Relaxed point defects in IrTi3 (Pm-3n)

Each is one defect in a periodic cell, named by the atoms that it adds and removes. Nearby atoms may have rearranged, and its site needn't be the most stable one. Unless it was free, the lattice is the bulk crystal's, which may come from another functional.

One interstitial O atom (Ir16OTi48, net moment 2 μB), relaxed in r2SCAN with the lattice free:
65
Lattice="10.0606 -0.0108 0.0017 -5.0264 -5.0264 -9.9896 -0.0187 20.1242 19.9791" pbc="T T T"
Ti -0.012 -2.498 -6.246
Ti 5.013 -2.513 -6.246
Ti 2.504 -1.257 -5.007
Ti -2.53 -1.243 -4.957
Ti -1.27 0.017 -2.543
Ti 1.242 0.02 -2.525
Ti 3.751 0.014 -2.53
Ti 6.264 0.017 -2.538
Ti -0.012 2.535 -1.252
Ti 5.013 2.534 -1.252
Ti 2.5 1.349 -0.155
Ir 5.118 0.015 -0.078
Ir 9.94 0.005 -0.074
Ti 7.527 1.289 -0.097
Ti -2.526 3.802 -0.003
Ir -0.033 5.047 0.022
Ir 5.019 5.045 0.023
Ti 2.501 3.806 0.159
Ti -0.061 2.574 1.245
Ti 5.059 2.578 1.246
Ir 7.527 2.535 2.47
Ti -1.289 5.039 2.493
Ti 6.274 5.05 2.494
Ir 2.497 2.634 2.566
Ti 1.213 5.047 2.588
Ti 3.77 5.041 2.59
Ir 2.487 7.456 2.569
Ti -0.031 7.561 3.743
Ti 5.002 7.563 3.743
Ti -2.541 8.842 4.947
Ir 5.022 5.045 5.008
Ir 10.022 5.038 5.009
Ti 2.485 6.309 5.029
Ti 7.512 6.314 4.981
Ti 2.488 8.822 5.021
Ti -0.053 7.593 6.24
Ti 5.024 7.584 6.24
Ir 2.491 7.579 7.473
Ir 7.52 7.568 7.482
Ti -1.303 10.08 7.533
Ti 1.214 10.088 7.5
Ti 3.76 10.07 7.498
Ti 6.277 10.078 7.537
Ti -0.034 12.598 8.738
Ti 5 12.586 8.738
Ti -2.548 13.779 9.831
Ti 2.488 13.83 9.891
Ti 2.478 11.326 9.987
Ti 7.512 11.315 10.153
Ti 4.951 12.541 11.235
Ti 0.015 12.551 11.234
O -2.543 15.109 11.234
Ti 1.24 15.114 12.318
Ti 3.722 15.099 12.322
Ir 2.484 12.581 12.458
Ti -1.213 15.114 12.638
Ti 6.18 15.1 12.636
Ti 2.477 16.349 14.933
Ir -0.023 15.112 14.989
Ir 4.987 15.106 14.989
Ti 7.509 16.358 15.006
Ti -0.011 17.604 16.229
Ti 4.971 17.602 16.231
Ir 2.481 17.616 17.47
Ir 7.51 17.604 17.462
